Relaxed crystal structures

In7Cl9 (Pa-3), relaxed in r2SCAN+rVV10:
{"group": "Pa-3", "cell": {"a": 12.049}, "sites": [["In", "4a", 0, 0, 0], ["In", "24d", 0.0712, 0.1737, 0.6817], ["Cl", "4b", 0.5, 0.5, 0.5], ["Cl", "8c", 0.3332, 0.3332, 0.3332], ["Cl", "24d", 0.0457, 0.5515, 0.3016]]}

InCl (Pm-3m), relaxed in r2SCAN+rVV10:
{"group": "Pm-3m", "cell": {"a": 3.769}, "sites": [["In", "1a", 0, 0, 0], ["Cl", "1b", 0.5, 0.5, 0.5]]}

TlInCl2 (Fm-3m), relaxed in r2SCAN+rVV10:
{"group": "Fm-3m", "cell": {"a": 7.567}, "sites": [["In", "4a", 0, 0, 0], ["Tl", "4b", 0.5, 0.5, 0.5], ["Cl", "8c", 0.25, 0.25, 0.25]]}

InCl (Pa-3), relaxed in r2SCAN+rVV10:
{"group": "Pa-3", "cell": {"a": 7.61}, "sites": [["In", "8c", 0.2823, 0.2823, 0.2823], ["Cl", "4a", 0, 0, 0], ["Cl", "4b", 0.5, 0.5, 0.5]]}

InCl (P4/nmm), relaxed in r2SCAN+rVV10:
{"group": "P4/nmm", "origin": 2, "cell": {"a": 5.012, "c": 4.524}, "sites": [["In", "2c", 0.25, 0.25, 0.3445], ["Cl", "2a", 0.75, 0.25, 0]]}

InCl (I-42m), relaxed in r2SCAN+rVV10:
{"group": "I-42m", "cell": {"a": 7.078, "c": 8.951}, "sites": [["In", "8i", 0.2289, 0.2289, 0.0785], ["Cl", "4d", 0, 0.5, 0.25], ["Cl", "4e", 0, 0, 0.2922]]}

TlInCl2 (P4mm), relaxed in r2SCAN+rVV10:
{"group": "P4mm", "cell": {"a": 5.318, "c": 3.929}, "sites": [["Tl", "1a", 0, 0, 0], ["In", "1b", 0.5, 0.5, 0.2015], ["Cl", "2c", 0.5, 0, 0.5492]]}

InCl (P213), relaxed in r2SCAN+rVV10:
{"group": "P2_13", "cell": {"a": 12.149}, "sites": [["In", "4a", 0.0339, 0.0339, 0.0339], ["In", "4a", 0.4643, 0.4643, 0.4643], ["In", "12b", 0.0287, 0.752, 0.2847], ["In", "12b", 0.0318, 0.7488, 0.7831], ["Cl", "4a", 0.2068, 0.2068, 0.2068], ["Cl", "4a", 0.8026, 0.8026, 0.8026], ["Cl", "12b", 0.0057, 0.804, 0.5567], ["Cl", "12b", 0.0156, 0.3052, 0.4392]]}

InCl (Ibam), relaxed in r2SCAN+rVV10:
{"group": "Ibam", "cell": {"a": 7.134, "b": 8.892, "c": 7.063}, "sites": [["In", "8j", 0.2238, 0.0774, 0], ["Cl", "8g", 0, 0.2808, 0.25]]}

InCl (Cmcm), relaxed in r2SCAN:
{"group": "Cmcm", "cell": {"a": 4.295, "b": 12.368, "c": 4.444}, "sites": [["In", "4c", 0, 0.1112, 0.25], ["Cl", "4c", 0, 0.3388, 0.25]]}

TlInCl2 (P213), relaxed in r2SCAN+rVV10:
{"group": "P2_13", "cell": {"a": 7.602}, "sites": [["In", "4a", 0.2712, 0.2712, 0.2712], ["Tl", "4a", 0.7284, 0.7284, 0.7284], ["Cl", "4a", -0.0079, -0.0079, -0.0079], ["Cl", "4a", 0.4908, 0.4908, 0.4908]]}

TlInCl2 (P213), relaxed in r2SCAN:
{"group": "P2_13", "cell": {"a": 7.718}, "sites": [["In", "4a", 0.2784, 0.2784, 0.2784], ["Tl", "4a", 0.7219, 0.7219, 0.7219], ["Cl", "4a", 0.9917, 0.9917, 0.9917], ["Cl", "4a", 0.4901, 0.4901, 0.4901]]}

TlInCl2 (Amm2), relaxed in r2SCAN+rVV10:
{"group": "Amm2", "cell": {"a": 4.532, "b": 4.193, "c": 12.15}, "sites": [["Tl", "2a", 0, 0, 0], ["In", "2b", 0.5, 0, 0.2162], ["Cl", "2a", 0, 0, 0.7467], ["Cl", "2b", 0.5, 0, 0.4385]]}

TlInCl2 (P213), relaxed in r2SCAN+rVV10:
{"group": "P2_13", "cell": {"a": 12.271}, "sites": [["Tl", "4a", 0.0304, 0.0304, 0.0304], ["In", "4a", 0.467, 0.467, 0.467], ["Tl", "12b", 0.0305, 0.7484, 0.2778], ["In", "12b", 0.0306, 0.7491, 0.7789], ["Cl", "4a", 0.2057, 0.2057, 0.2057], ["Cl", "4a", 0.7971, 0.7971, 0.7971], ["Cl", "12b", -0.0002, 0.7963, 0.5477], ["Cl", "12b", 0.0225, 0.2954, 0.4509]]}
